Crystal record: K2PbCuBr6 (Fm-3m)

This crystal was modelled from Cs2PbCuBr6 (Fm-3m; itself a randomly generated crystal) by replacing Cs by K.

We optimised the atoms and lattice with plane-wave r2SCAN in VASP, keeping the symmetry. For comparison we relaxed it with PBEsol (VASP) and the machine-learned potential PET-OMat-S.

Computing times, on virtual CPUs of a shared server
Method | k-points | One run
r2SCAN (VASP) | 5×5×5 | not given
r2SCAN (GPAW) | 5×5×5 | 9.9 min on 8 CPUs
PBEsol (VASP) | 5×5×5 | not given
PET-OMat-S | n/a | under 1 s on 1 CPU
One run is the wall time to compute the 10-atom cell from scratch, at fixed geometry with those k-points, plus any analysis of its bands, orbitals and charges, which differs between methods.

A machine-learned potential finds that this structure, once disturbed, distorts and gains at least 32 meV per atom. The density of states is a broadened average over interpolated bands, and can be 20% or more from the value at the Fermi level itself. The orbitals' densities at the program's own Fermi level add up to more than the r2SCAN density of states. Two such values in three are over 10% too low, and some by half. The formation energy's elemental references include the Br2 molecule.

Property | r2SCAN | PBEsol | PET-OMat-S
Formation energy (eV/atom) | −1.296 | −1.144 | −1.154
Volume per atom (Å³) | 32.47 | 31.44 | 33.52
Bulk modulus (GPa) | n/a | n/a | 25
Density of states at E_F (states/eV per atom) | 0.20 | 0.19 | n/a

It has no band gap in r2SCAN, and the states at the Fermi level are mainly Cu d and Br p.

At 0 K, PET-OMat-S finds it unstable, with imaginary vibration at the zone centre (down to 37i cm⁻¹).

data_K2PbCuBr6
_symmetry_space_group_name_H-M 'Fm-3m'
_symmetry_Int_Tables_number 225
_cell_length_a 10.91
_cell_length_b 10.91
_cell_length_c 10.91
_cell_angle_alpha 90
_cell_angle_beta 90
_cell_angle_gamma 90
loop_
_atom_site_label
_atom_site_fract_x
_atom_site_fract_y
_atom_site_fract_z
Cu1 0 0 0
Br1 0 0 0.2359
K1 0.25 0.25 0.25
Pb1 0 0 0.5